Relaxed structures from a DFT study of an O vacancy near the interface of Si4O5N2 on Si(001)

They can include metastable forms and reference structures, such as a clean host or a free molecule. Learned potentials proposed many of the starting structures, and made any amorphous part.

A reaction's end (H8N22O54Si154), relaxed in r2SCAN:
238
Lattice="11.5491 0 0 0 11.5491 0 -0.5436 -0.5228 28.8671" pbc="T T T"
O 10.934 7.436 0.219
O 0.407 11.387 0.318
O 3.319 11.367 0.328
Si 10.315 11.465 0.523
Si 2.207 3.628 0.629
O 5.173 6.089 0.599
Si 4.595 7.602 0.641
Si 4.962 11.318 0.634
Si 9.334 3.949 0.66
Si 5.241 3.365 0.873
Si 9.478 7.532 1.046
Si 2.294 7.642 1.014
Si 1.861 11.396 1.127
Si 9.569 1.844 1.82
O 5.592 8.14 1.812
Si 1.784 5.578 2.012
Si 9.548 9.649 2
Si 5.495 1.514 2.145
Si 5.482 5.319 2.061
Si 1.836 1.884 2.206
Si 9.36 5.609 2.296
Si 5.544 9.72 2.292
Si 1.824 9.465 2.382
Si 7.591 1.758 3.272
Si 11.362 1.889 3.41
Si 11.408 5.601 3.442
Si 7.611 9.698 3.415
Si 3.637 5.599 3.503
Si 7.374 5.667 3.463
Si 11.347 9.486 3.523
Si 3.689 1.763 3.619
Si 3.693 9.592 3.737
Si 7.49 3.681 4.741
Si 7.485 7.658 4.736
Si 11.365 -0.074 4.783
Si 7.577 -0.026 4.833
Si 11.355 7.53 4.823
Si 3.691 3.716 4.908
Si 11.376 3.729 4.857
Si 3.689 7.54 4.876
Si 3.633 -0.072 5.039
Si 9.403 7.546 6.143
Si 1.664 -0.108 6.249
Si 5.644 -0.11 6.217
Si 9.477 -0.097 6.192
Si 1.74 3.691 6.233
Si 5.632 3.68 6.214
Si 9.411 3.71 6.161
Si 1.73 7.546 6.191
Si 5.623 7.571 6.195
Si 5.635 5.63 7.549
Si 9.41 5.633 7.537
Si 1.697 9.48 7.533
Si 9.436 9.485 7.51
Si 1.712 1.782 7.604
Si 5.609 1.769 7.588
Si 9.447 1.796 7.566
Si 1.733 5.632 7.571
Si 5.598 9.492 7.551
Si 3.662 1.73 8.909
Si 7.523 1.74 8.93
Si 3.682 5.619 8.906
Si 7.521 5.616 8.939
Si 11.343 5.618 8.919
Si 3.631 9.48 8.867
Si 7.523 9.475 8.9
Si 11.346 9.471 8.9
Si 11.354 1.763 8.951
Si 3.662 3.652 10.234
Si 3.641 7.575 10.246
Si -0.191 -0.184 10.304
Si 7.506 -0.183 10.307
Si -0.19 3.675 10.281
Si 7.505 3.659 10.255
Si -0.189 7.567 10.266
Si 7.514 7.563 10.269
Si 3.637 11.355 10.274
Si 5.544 -0.207 11.643
Si 1.758 3.614 11.614
Si 5.572 3.64 11.59
Si 9.417 3.605 11.595
Si 1.729 7.52 11.649
Si 5.564 7.62 11.597
Si 9.444 7.571 11.618
Si 9.436 -0.197 11.668
Si 1.744 11.331 11.678
Si 5.502 5.636 12.81
Si 9.455 5.568 12.819
Si 1.737 5.533 12.94
Si 1.73 1.707 13.035
Si 5.532 1.716 12.976
Si 9.421 1.717 13.03
Si 1.775 9.414 13.08
Si 5.591 9.476 13.098
Si 9.424 9.45 13.067
Si 7.474 5.697 14
Si -0.235 5.357 14.213
Si 7.443 1.666 14.33
Si 3.674 5.599 14.286
Si -0.201 1.639 14.405
Si 3.658 1.747 14.41
Si -0.185 9.351 14.402
Si 3.691 9.396 14.518
Si 7.527 9.563 14.505
Si 7.304 3.783 15.252
Si -0.172 7.267 15.5
Si 7.459 7.457 15.543
Si 3.589 3.728 15.726
Si 3.722 -0.16 15.8
Si -0.284 3.525 15.803
Si 3.703 7.393 15.847
Si -0.206 11.26 15.797
Si 7.576 -0.048 16.012
Si 9.039 3.717 16.72
Si 9.402 6.901 16.675
Si 5.604 4.352 16.771
Si 5.735 6.698 16.934
Si 1.652 6.768 16.878
Si 1.735 0.139 16.994
H 1.713 1.636 16.988
Si 1.677 4.271 17.048
Si 5.555 -0.1 17.313
Si 9.616 -0.078 17.421
N 9.24 5.274 17.4
O 8.274 2.61 17.742
O 1.373 7.727 18.182
O 5.344 10.051 18.211
O 6.043 3.869 18.315
N 9.606 7.511 18.274
O 9.258 10.129 18.259
N 5.623 1.266 18.453
O 1.946 3.615 18.541
O 6.219 6.814 18.505
O 10.189 0.938 18.609
Si 6.883 2.509 18.604
Si 9.627 5.926 18.919
Si 9.182 8.831 19.2
Si 1.825 -0.137 19.319
O 11.069 5.421 19.468
O 3.434 8.576 19.535
N 3.53 -0.181 19.637
Si 1.829 8.271 19.624
Si 4.411 9.876 19.556
Si 4.511 1.244 19.821
N 1.023 1.378 19.943
Si 7.061 6.962 19.886
N 7.649 8.597 19.917
N 1.156 9.878 19.901
Si 1.878 2.946 20.026
Si 10.864 1.138 20.095
O 7.403 2.279 20.112
N 8.457 5.873 20.151
O 10.22 8.847 20.444
N 3.447 2.453 20.585
O 1.387 7.002 20.621
O 7.546 -0.343 20.777
Si 0.428 5.651 20.802
O 5.373 9.684 20.843
O 10.683 -0.211 20.979
O 10.161 2.315 20.965
O 1.259 4.209 20.952
H 6.093 6.734 20.959
Si 6.988 9.701 21.028
Si -0.195 9.867 20.955
Si 7.053 1.146 21.242
N 5.368 1.128 21.361
Si 9.035 5.61 21.756
Si 3.898 1.61 22.114
N 10.776 5.897 22.063
H 2.943 0.503 22.234
Si 9.299 2.578 22.331
O 8.742 4.095 22.258
O 0.359 9.315 22.345
O 7.997 1.605 22.48
O 7.378 9.233 22.543
O 8.1 6.641 22.595
H -0.148 8.681 22.875
H 0.761 -0.05 23.104
Si 7.261 7.816 23.32
O 5.668 7.468 23.38
O 4.017 2.164 23.648
O 10.241 2.328 23.624
H 1.33 4.754 23.817
Si 11.007 6.172 23.761
O 10.883 7.773 24.179
O 3.27 8.189 24.322
H 7.141 4.434 24.409
N 0.904 5.485 24.369
Si 1.096 -0.26 24.505
O 9.681 5.586 24.492
O 2.661 0.101 24.697
Si 4.736 7.588 24.698
N 7.872 7.82 24.924
Si 3.724 1.264 25.009
Si 10.461 1.819 25.149
N 0.908 9.671 25.107
N 7.164 5.036 25.219
O 0.174 0.823 25.302
O 4.647 6.112 25.405
Si 8.437 6.17 25.356
Si 10.965 8.898 25.39
O 9.819 10.036 25.398
O 5.077 0.535 25.492
Si 2.231 8.664 25.497
O 9.158 1.028 25.687
N 5.41 8.703 25.822
Si 1.395 5.696 26.019
Si 7.089 8.912 26.038
N 7.3 10.63 26.047
O 10.703 3.105 26.077
O 3.104 2.205 26.155
Si 5.79 5.247 26.208
O 1.784 7.254 26.164
Si 8.92 -0.459 26.268
O 2.566 4.701 26.528
O 2.999 9.499 26.634
Si 6.01 0.029 26.726
O 10.902 8.115 26.799
N 5.177 3.785 26.867
N 8.931 6.281 26.976
Si 3.473 3.476 27.095
N 0.057 5.442 27.075
Si 4.48 9.192 27.169
O 6.582 1.368 27.445
Si -0.398 3.824 27.44
O 6.34 6.15 27.448
Si 10.504 6.689 27.48
O 7.491 8.482 27.561
N 5.128 10.62 27.895
O 9.254 11.03 27.854
Si 6.158 2.853 27.993
Si 7.672 6.905 27.976
O 0.791 2.96 28.113
O 4.367 7.968 28.206
O 7.541 3.55 28.471
H 1.248 7.381 28.523
O 10.039 3.834 28.588
N 3.237 3.085 28.78

A reaction's end (H8N22O54Si154), relaxed in r2SCAN:
238
Lattice="11.5491 0 0 0 11.5491 0 -0.5436 -0.5228 28.8671" pbc="T T T"
O 10.896 7.308 0.117
O 3.277 11.311 0.312
O 0.379 11.351 0.29
Si 9.279 3.821 0.518
Si 10.283 11.406 0.493
O 5.107 6.023 0.572
Si 4.539 7.538 0.635
Si 4.92 11.249 0.611
Si 2.17 3.561 0.673
Si 5.149 3.273 0.812
Si 9.464 7.45 0.984
Si 2.248 7.589 1.023
Si 1.824 11.352 1.119
Si 9.553 1.786 1.796
O 5.562 8.081 1.783
Si 5.45 5.234 2.014
Si 1.788 5.529 2.038
Si 9.546 9.575 1.961
Si 5.466 1.455 2.126
Si 1.829 1.823 2.243
Si 9.387 5.504 2.186
Si 5.529 9.662 2.265
Si 1.804 9.428 2.384
Si 7.573 1.723 3.252
Si 11.34 1.859 3.411
Si 7.391 5.599 3.382
Si 11.391 5.558 3.427
Si 7.607 9.652 3.385
Si 3.651 5.566 3.51
Si 11.328 9.459 3.522
Si 3.691 1.722 3.637
Si 3.689 9.567 3.73
Si 7.493 3.656 4.725
Si 7.497 7.603 4.692
Si 7.579 -0.062 4.815
Si 11.349 7.5 4.816
Si 11.356 11.454 4.791
Si 3.7 3.69 4.918
Si 11.372 3.705 4.862
Si 3.701 7.519 4.876
Si 3.645 11.445 5.056
Si 9.402 7.54 6.139
Si 5.661 -0.112 6.23
Si 9.471 -0.095 6.2
Si 1.745 3.693 6.239
Si 5.647 3.683 6.219
Si 9.409 3.71 6.166
Si 1.735 7.543 6.188
Si 5.646 7.563 6.186
Si 1.669 -0.105 6.258
Si 9.42 5.641 7.548
Si 1.713 9.485 7.541
Si 9.445 9.489 7.518
Si 1.731 1.793 7.62
Si 5.634 1.782 7.606
Si 9.454 1.807 7.581
Si 1.751 5.641 7.583
Si 5.654 5.638 7.561
Si 5.627 9.491 7.559
Si 3.687 1.775 8.935
Si 3.704 5.652 8.927
Si 11.361 5.653 8.932
Si 3.656 9.512 8.879
Si 7.545 9.506 8.927
Si 11.363 9.501 8.912
Si 7.543 1.782 8.967
Si 11.371 1.799 8.968
Si 7.539 5.648 8.964
Si -0.162 -0.142 10.322
Si 3.671 -0.149 10.296
Si 7.536 -0.141 10.341
Si -0.161 3.721 10.303
Si 3.696 3.701 10.281
Si 7.535 3.709 10.304
Si -0.161 7.607 10.286
Si 3.671 7.617 10.269
Si 7.543 7.601 10.3
Si 9.462 3.685 11.64
Si 9.479 7.633 11.649
Si 5.594 7.683 11.631
Si 1.776 -0.147 11.704
Si 5.574 -0.137 11.683
Si 9.475 -0.131 11.701
Si 1.78 3.691 11.656
Si 5.608 3.718 11.659
Si 1.76 7.588 11.675
Si 5.55 5.73 12.888
Si 9.512 5.653 12.881
Si 5.576 1.784 13.04
Si 1.773 5.62 12.991
Si 1.762 1.784 13.076
Si 9.474 1.795 13.064
Si 1.818 9.491 13.107
Si 5.628 9.547 13.135
Si 9.473 9.519 13.1
Si 7.541 5.817 14.072
Si -0.181 5.498 14.304
Si 7.514 1.764 14.382
Si 3.701 5.715 14.354
Si -0.132 9.448 14.44
Si -0.162 1.743 14.467
Si 3.684 1.849 14.463
Si 7.577 9.66 14.532
Si 3.729 9.485 14.559
Si 7.353 3.89 15.3
Si -0.076 7.414 15.618
Si 7.559 7.593 15.624
Si -0.162 -0.202 15.845
Si 3.749 -0.066 15.838
Si 3.631 3.843 15.788
Si -0.229 3.651 15.86
Si 3.723 7.511 15.934
Si 7.678 0.037 16.057
Si 9.098 3.889 16.754
Si 5.657 4.481 16.825
Si 9.515 7.127 16.824
Si 5.79 6.84 16.953
Si 1.767 0.158 17.076
H 1.752 1.656 17.131
Si 1.724 4.409 17.114
Si 1.701 6.93 17.089
Si 5.641 0.049 17.274
N 9.291 5.46 17.414
Si 9.715 -0.043 17.538
O 8.356 2.792 17.803
O 5.516 10.193 18.174
N 5.686 1.412 18.419
O 6.104 4.011 18.376
O 6.28 7.028 18.514
N 9.815 7.624 18.483
O 1.405 7.775 18.457
O 9.511 10.209 18.492
O 10.246 1.076 18.645
Si 6.95 2.643 18.625
O 1.986 3.707 18.585
Si 9.701 5.986 18.966
O 3.477 8.747 19.279
Si 1.871 -0.092 19.416
Si 4.493 9.986 19.425
O 11.099 5.348 19.477
Si 9.453 8.935 19.494
N 3.613 -0.075 19.557
Si 4.568 1.353 19.774
Si 7.146 7.067 19.882
Si 1.972 8.341 19.921
N 1.075 1.459 19.993
N 7.844 8.65 20.05
Si 10.904 1.295 20.132
O 7.444 2.314 20.125
Si 1.925 3.013 20.053
N 8.452 5.892 20.115
N 1.263 9.989 20.202
N 3.5 2.527 20.579
O 7.555 -0.322 20.798
Si 0.403 5.622 20.839
O 1.31 6.993 20.775
O 10.415 9.063 20.844
O 5.401 9.665 20.757
O 10.164 2.493 20.949
H 6.139 6.852 20.926
O 1.289 4.222 21.018
O 10.701 0.011 21.098
Si 7.016 9.727 21.059
Si 7.063 1.171 21.234
N 5.387 1.159 21.335
Si -0.013 10.188 21.369
O 3.001 8.483 21.646
H 3.943 8.727 21.622
Si 8.951 5.601 21.723
H 2.939 0.468 22.041
N 10.678 5.79 22.028
Si 3.889 1.588 22.055
O 8.534 4.121 22.221
Si 9.228 2.665 22.284
O 8.008 1.601 22.472
H 2.815 8.059 22.502
O 8.048 6.663 22.56
O 7.25 9.255 22.607
O 5.581 7.414 23.349
Si 7.182 7.793 23.307
O 3.906 2.017 23.629
O 10.121 2.514 23.611
H 1.178 4.702 23.716
Si 10.889 6.124 23.697
Si 0.945 10.834 23.928
O 10.69 7.719 23.998
O 2.44 -0.095 24.305
N 0.815 5.461 24.28
O 3.191 8.036 24.297
O -0.046 0.474 24.428
H 7.042 4.331 24.358
O 9.596 5.501 24.473
Si 4.683 7.48 24.697
Si 3.513 1 24.88
Si 10.483 1.631 24.908
N 7.767 7.727 24.916
N 0.827 9.429 24.947
N 7.062 4.928 25.173
Si 8.331 6.066 25.316
Si 10.846 8.727 25.265
O 4.85 0.231 25.391
O 4.562 6.006 25.379
O 9.742 9.891 25.41
Si 2.13 8.483 25.487
O 9.213 0.905 25.612
N 5.319 8.617 25.806
Si 1.304 5.527 25.937
O -0.442 2.68 25.964
Si 7.005 8.825 26.028
N 7.232 10.546 26.007
O 2.982 1.919 26.109
Si 5.693 5.12 26.177
O 1.779 7.058 26.181
Si 8.868 10.998 26.234
O 2.428 4.44 26.364
Si 5.88 -0.091 26.624
O 10.869 7.88 26.64
O 2.887 9.386 26.58
N 5.048 3.651 26.784
N 8.825 6.16 26.935
Si 3.353 3.257 26.991
N -0.044 5.223 26.972
Si 4.372 9.109 27.144
O 6.441 1.288 27.27
Si -0.421 3.572 27.312
O 6.254 6.024 27.417
Si 10.425 6.497 27.386
O 7.394 8.376 27.546
O 9.196 10.971 27.826
Si 6.028 2.732 27.921
Si 7.587 6.794 27.948
N 5.038 10.535 27.851
O 9.789 3.524 28.179
O 4.278 7.889 28.182
O 0.65 2.841 28.26
O 7.364 3.434 28.498
H 1.189 7.296 28.529
N 3.143 2.971 28.711

A reaction's end (H8N22O54Si154), relaxed in r2SCAN:
238
Lattice="11.5491 0 0 0 11.5491 0 -0.5436 -0.5228 28.8671" pbc="T T T"
O 10.955 7.471 0.193
O 0.421 11.394 0.313
O 3.327 11.368 0.318
Si 10.328 11.468 0.512
Si 2.215 3.642 0.629
Si 9.349 3.959 0.648
O 5.182 6.099 0.591
Si 4.604 7.613 0.626
Si 4.971 11.325 0.622
Si 5.249 3.377 0.871
Si 9.502 7.545 1.029
Si 2.304 7.65 1.008
Si 1.873 11.402 1.123
Si 9.58 1.85 1.808
O 5.609 8.152 1.791
Si 1.794 5.588 2.012
Si 9.559 9.656 1.996
Si 5.502 1.521 2.137
Si 5.493 5.332 2.055
Si 1.846 1.891 2.202
Si 9.379 5.621 2.281
Si 5.556 9.728 2.282
Si 1.832 9.47 2.379
Si 7.599 1.763 3.264
Si 11.369 1.891 3.405
Si 11.417 5.606 3.442
Si 7.62 9.703 3.411
Si 3.648 5.605 3.501
Si 7.39 5.675 3.453
Si 11.355 9.49 3.523
Si 3.697 1.765 3.616
Si 3.704 9.593 3.731
Si 7.497 3.687 4.734
Si 7.493 7.662 4.733
Si 11.369 -0.071 4.784
Si 7.583 -0.021 4.829
Si 11.359 7.533 4.825
Si 3.697 3.719 4.906
Si 11.38 3.73 4.855
Si 3.695 7.544 4.876
Si 3.639 -0.071 5.035
Si 9.406 7.548 6.146
Si 1.669 -0.107 6.247
Si 5.649 -0.108 6.216
Si 9.479 -0.095 6.194
Si 1.744 3.692 6.231
Si 5.638 3.683 6.211
Si 9.413 3.711 6.161
Si 1.734 7.547 6.191
Si 5.63 7.571 6.195
Si 9.408 5.632 7.541
Si 1.698 9.48 7.534
Si 9.434 9.486 7.515
Si 1.713 1.781 7.603
Si 5.612 1.771 7.589
Si 9.445 1.797 7.57
Si 1.733 5.631 7.572
Si 5.637 5.629 7.55
Si 5.6 9.492 7.552
Si 3.662 1.728 8.909
Si 7.521 1.74 8.938
Si 3.682 5.616 8.908
Si 7.518 5.612 8.948
Si 11.342 5.616 8.922
Si 3.632 9.479 8.868
Si 7.52 9.474 8.908
Si 11.345 9.47 8.903
Si 11.354 1.761 8.953
Si 3.658 3.648 10.236
Si 3.637 7.573 10.248
Si -0.194 -0.185 10.309
Si 7.499 -0.184 10.318
Si -0.193 3.672 10.287
Si 7.498 3.655 10.272
Si -0.193 7.565 10.27
Si 7.507 7.56 10.278
Si 3.634 11.352 10.277
Si 1.755 3.611 11.618
Si 5.558 3.632 11.606
Si 9.416 3.599 11.607
Si 5.553 7.615 11.607
Si 9.439 7.566 11.623
Si 5.533 -0.21 11.655
Si 9.433 -0.201 11.676
Si 1.726 7.516 11.652
Si 1.741 11.326 11.683
Si 5.482 5.631 12.822
Si 9.451 5.565 12.83
Si 1.732 5.529 12.945
Si 1.726 1.702 13.04
Si 5.513 1.706 12.998
Si 9.418 1.709 13.044
Si 1.769 9.407 13.087
Si 9.418 9.444 13.074
Si 5.576 9.471 13.111
Si 7.461 5.687 13.998
Si -0.235 5.353 14.224
Si 7.433 1.658 14.338
Si 3.655 5.6 14.309
Si -0.197 1.629 14.415
Si 3.634 1.738 14.441
Si -0.19 9.341 14.408
Si 3.675 9.392 14.539
Si 7.518 9.556 14.509
Si 7.288 3.778 15.255
Si -0.178 7.261 15.518
Si 7.44 7.446 15.538
Si 3.565 3.727 15.75
Si 3.685 -0.172 15.839
Si -0.293 3.516 15.81
Si -0.203 11.247 15.803
Si 3.677 7.392 15.878
Si 7.562 -0.059 16.019
Si 9.026 3.704 16.718
Si 9.382 6.882 16.663
Si 5.59 4.349 16.779
Si 5.722 6.696 16.942
Si 1.625 6.783 16.939
Si 1.704 0.065 17.08
H 1.684 1.562 17.118
Si 1.651 4.266 17.078
Si 5.539 -0.112 17.324
Si 9.612 -0.081 17.407
N 9.238 5.258 17.399
O 8.253 2.596 17.732
O 1.337 7.746 18.247
O 5.326 10.041 18.225
O 6.029 3.861 18.321
N 9.587 7.5 18.252
O 9.284 10.135 18.269
N 5.609 1.255 18.464
O 6.222 6.814 18.506
O 10.2 0.97 18.563
Si 6.869 2.5 18.605
O 1.894 3.562 18.557
Si 9.632 5.923 18.912
Si 9.203 8.822 19.191
Si 1.805 -0.196 19.434
O 11.083 5.429 19.46
O 3.419 8.565 19.557
Si 4.406 9.858 19.577
N 3.524 -0.198 19.678
Si 1.815 8.257 19.701
Si 4.501 1.233 19.833
Si 7.074 6.965 19.881
N 7.664 8.601 19.907
N 1.001 1.334 20.035
Si 10.82 1.112 20.076
O 7.408 2.278 20.108
Si 1.857 2.917 20.051
N 8.463 5.869 20.146
N 1.172 9.839 20.118
O 10.264 8.777 20.408
N 3.436 2.445 20.595
O 1.396 6.975 20.684
O 7.535 -0.342 20.761
Si 0.419 5.629 20.815
O 10.554 -0.259 20.889
O 5.381 9.665 20.852
O 10.146 2.301 20.953
O 1.242 4.182 20.969
H 6.107 6.743 20.956
Si 6.997 9.697 21.02
Si -0.272 9.844 21.085
Si 7.06 1.145 21.238
N 5.378 1.144 21.364
Si 9.033 5.601 21.752
Si 3.928 1.637 22.128
N 10.767 5.867 22.056
H 3.007 0.51 22.264
Si 9.293 2.576 22.322
O 8.722 4.087 22.252
H -0.117 9.311 22.42
H 0.951 0.691 22.465
O 8.001 1.594 22.481
O 7.401 9.24 22.534
O 8.107 6.639 22.589
O 0.811 -0.158 22.895
Si 7.282 7.824 23.31
O 5.689 7.473 23.367
O 10.256 2.334 23.604
O 4.036 2.202 23.66
Si 11.014 6.188 23.742
H 1.304 4.722 23.811
O 10.901 7.767 24.148
N 0.913 5.487 24.345
O 3.295 8.187 24.29
H 7.156 4.443 24.406
Si 1.147 -0.266 24.487
O 9.691 5.585 24.479
O 2.694 0.124 24.698
Si 4.759 7.592 24.683
N 7.886 7.83 24.916
Si 3.754 1.289 25.017
N 0.933 9.664 25.014
Si 10.49 1.822 25.126
O 0.215 0.831 25.233
N 7.181 5.042 25.219
Si 8.455 6.178 25.344
Si 10.979 8.894 25.32
O 4.666 6.12 25.398
O 9.847 10.049 25.365
O 5.109 0.556 25.483
Si 2.248 8.659 25.455
O 9.198 1.031 25.684
N 5.421 8.714 25.808
Si 1.405 5.7 25.992
Si 7.101 8.921 26.028
N 7.321 10.64 26.037
O 10.75 3.104 26.056
O 1.8 7.258 26.131
O 3.121 2.211 26.167
Si 5.807 5.256 26.206
Si 8.948 -0.461 26.252
O 2.576 4.709 26.513
O 3.002 9.506 26.596
Si 6.032 0.038 26.721
O 10.931 8.138 26.755
N 5.188 3.796 26.866
N 8.95 6.302 26.962
Si 3.484 3.493 27.097
N 0.07 5.457 27.056
Si 4.481 9.202 27.148
O 6.598 1.376 27.449
Si -0.382 3.839 27.423
O 6.357 6.16 27.446
Si 10.526 6.72 27.451
O 7.497 8.494 27.553
O 9.278 11.021 27.839
N 5.132 10.629 27.878
Si 6.167 2.861 27.992
Si 7.691 6.918 27.965
O 0.8 2.978 28.113
O 4.36 7.979 28.187
O 7.545 3.562 28.473
H 1.267 7.385 28.513
O 10.04 3.842 28.556
N 3.245 3.103 28.78

A reaction's end (H8N22O54Si154), relaxed in HSE06:
238
Lattice="11.5491 0 0 0 11.5491 0 -0.5436 -0.5228 28.8671" pbc="T T T"
O 10.954 7.297 0.1
O 3.308 11.317 0.333
O 0.408 11.353 0.313
Si 9.345 3.806 0.499
Si 10.316 11.414 0.508
O 5.163 6.042 0.603
Si 4.95 11.258 0.62
Si 2.194 3.584 0.682
Si 4.583 7.549 0.664
Si 5.179 3.299 0.843
Si 9.528 7.451 0.969
Si 2.287 7.588 1.04
Si 1.855 11.357 1.131
Si 9.585 1.787 1.81
O 5.576 8.089 1.834
Si 5.491 5.252 2.041
Si 9.585 9.572 1.962
Si 5.485 1.464 2.136
Si 1.817 5.534 2.058
Si 1.854 1.833 2.244
Si 9.441 5.5 2.167
Si 5.552 9.675 2.286
Si 1.83 9.43 2.391
Si 7.596 1.721 3.253
Si 11.366 1.858 3.418
Si 7.443 5.595 3.38
Si 11.419 5.559 3.437
Si 7.639 9.647 3.383
Si 3.677 5.568 3.522
Si 11.353 9.456 3.529
Si 3.708 1.723 3.644
Si 3.707 9.57 3.743
Si 7.514 3.651 4.723
Si 7.522 7.599 4.688
Si 7.597 -0.067 4.811
Si 11.363 7.497 4.822
Si 11.371 11.45 4.792
Si 3.713 3.688 4.923
Si 11.387 3.702 4.866
Si 3.712 7.519 4.883
Si 3.651 11.446 5.062
Si 9.413 7.532 6.142
Si 9.482 -0.104 6.197
Si 1.756 3.684 6.241
Si 5.662 3.675 6.214
Si 9.421 3.7 6.165
Si 1.745 7.534 6.192
Si 5.662 7.551 6.179
Si 5.673 11.425 6.22
Si 1.674 -0.114 6.261
Si 9.42 5.628 7.545
Si 1.711 9.474 7.54
Si 5.629 9.479 7.549
Si 9.445 9.48 7.514
Si 1.728 1.782 7.617
Si 5.636 1.767 7.592
Si 9.456 1.794 7.576
Si 1.749 5.629 7.584
Si 5.656 5.627 7.554
Si 3.686 1.754 8.92
Si 3.703 5.634 8.918
Si 11.354 5.633 8.93
Si 3.655 9.495 8.868
Si 7.54 9.491 8.917
Si 11.357 9.487 8.907
Si 7.538 1.761 8.951
Si 11.366 1.781 8.962
Si 7.535 5.63 8.958
Si -0.178 -0.16 10.315
Si 3.659 -0.168 10.283
Si 7.52 -0.158 10.328
Si -0.179 3.697 10.298
Si 3.683 3.678 10.262
Si 7.517 3.682 10.286
Si -0.179 7.589 10.276
Si 3.658 7.599 10.256
Si 7.528 7.585 10.288
Si 9.434 3.645 11.625
Si 1.767 3.662 11.637
Si 5.589 3.684 11.639
Si 9.458 7.611 11.635
Si 5.576 7.664 11.617
Si 1.76 -0.169 11.688
Si 5.557 -0.159 11.669
Si 9.452 -0.152 11.689
Si 1.742 7.564 11.657
Si 9.473 5.617 12.845
Si 5.524 5.697 12.852
Si 5.545 1.757 13.03
Si 1.745 5.591 12.963
Si 1.736 1.759 13.06
Si 9.435 1.762 13.066
Si 1.792 9.466 13.086
Si 5.602 9.527 13.12
Si 9.437 9.499 13.083
Si 7.504 5.775 14.041
Si -0.223 5.444 14.254
Si 3.678 5.677 14.313
Si -0.189 1.714 14.45
Si 7.466 1.723 14.387
Si -0.166 9.427 14.408
Si 3.65 1.812 14.452
Si 3.697 9.462 14.538
Si 7.541 9.631 14.524
Si 7.311 3.859 15.285
Si -0.146 7.368 15.535
Si 7.509 7.545 15.585
Si -0.201 -0.229 15.823
Si 3.698 -0.101 15.839
Si -0.285 3.622 15.839
Si 3.586 3.815 15.751
Si 3.712 7.472 15.88
Si 7.596 -0.008 16.071
Si 9.04 3.857 16.758
Si 5.602 4.443 16.793
Si 9.459 7.08 16.776
Si 5.762 6.794 16.946
Si 1.659 6.893 16.944
Si 1.715 0.145 17.076
H 1.703 1.644 17.105
Si 1.676 4.378 17.073
Si 5.545 -0.034 17.328
N 9.265 5.427 17.415
Si 9.659 -0.035 17.49
O 8.271 2.754 17.785
O 1.341 7.873 18.242
O 5.316 10.117 18.219
O 6.01 3.943 18.336
N 9.734 7.635 18.412
O 9.436 10.224 18.441
N 5.616 1.339 18.454
O 6.263 6.972 18.502
O 10.225 1.092 18.572
Si 6.869 2.595 18.616
O 1.94 3.697 18.55
Si 9.673 6.012 18.947
Si 1.808 -0.073 19.432
O 11.107 5.45 19.45
Si 9.365 8.944 19.425
O 3.378 8.672 19.593
Si 4.397 9.942 19.566
N 3.529 -0.104 19.657
Si 1.766 8.37 19.711
Si 4.51 1.322 19.822
Si 7.117 7.068 19.88
N 1.025 1.478 19.983
Si 1.898 3.033 20.032
N 7.77 8.672 20.008
Si 10.847 1.3 20.077
O 7.363 2.32 20.122
N 8.457 5.926 20.122
N 1.196 9.976 20.22
N 3.467 2.548 20.574
O 1.338 7.083 20.688
O 7.511 -0.297 20.826
Si 0.414 5.688 20.809
O 10.338 9.04 20.752
O 5.383 9.694 20.82
O 10.12 2.491 20.907
H 6.122 6.839 20.931
O 10.599 -0.006 20.982
O 1.298 4.29 20.969
Si 6.989 9.742 21.072
Si 7.013 1.192 21.255
N 5.331 1.174 21.375
Si -0.162 10.176 21.39
Si 8.984 5.634 21.724
H 2.242 9.793 21.823
N 10.719 5.851 22.013
H 2.813 0.651 22.124
Si 3.857 1.674 22.104
O 8.598 4.149 22.22
Si 9.233 2.668 22.277
O 7.971 1.655 22.467
O 8.075 6.682 22.561
O 7.291 9.261 22.601
O 2.523 9.923 22.746
H 2.932 9.115 23.131
Si 7.215 7.811 23.314
O 5.626 7.421 23.369
O 10.152 2.467 23.577
O 3.956 2.095 23.675
H 1.285 4.808 23.669
Si 10.929 6.158 23.694
Si 1.106 10.783 23.867
O 10.72 7.747 23.993
O -0.01 0.395 24.293
N 0.847 5.485 24.278
O 3.246 8.042 24.337
H 7.081 4.347 24.374
O 2.424 0.065 24.476
O 9.633 5.529 24.453
Si 4.742 7.49 24.718
Si 10.579 1.564 24.848
Si 3.568 1.081 24.943
N 7.805 7.748 24.918
N 0.899 9.415 24.939
N 7.111 4.95 25.181
Si 8.375 6.093 25.306
Si 10.913 8.741 25.265
O 4.909 0.285 25.413
O 4.623 6.023 25.405
Si 2.174 8.465 25.532
O 9.787 9.868 25.466
O 9.308 0.879 25.597
N 5.37 8.633 25.828
O -0.345 2.619 25.92
Si 1.341 5.523 25.935
Si 7.056 8.849 26.037
N 7.28 10.57 26.027
O 3.081 1.977 26.192
Si 5.758 5.147 26.2
O 1.836 7.039 26.212
Si 8.925 11.003 26.251
O 2.483 4.47 26.377
Si 5.925 -0.066 26.644
O 10.953 7.855 26.619
O 2.93 9.363 26.625
N 5.109 3.697 26.833
N -0.02 5.188 26.942
N 8.878 6.179 26.922
Si 3.416 3.32 27.043
Si 4.426 9.116 27.17
O 6.477 1.307 27.309
Si -0.378 3.523 27.265
O 6.32 6.052 27.434
Si 10.482 6.486 27.367
O 7.461 8.399 27.548
O 9.23 11 27.848
Si 7.656 6.819 27.94
N 5.078 10.551 27.867
Si 6.067 2.751 27.954
O 9.817 3.442 28.116
O 4.348 7.915 28.229
O 0.692 2.855 28.26
O 7.4 3.442 28.544
H 1.233 7.28 28.544
N 3.18 3.034 28.753
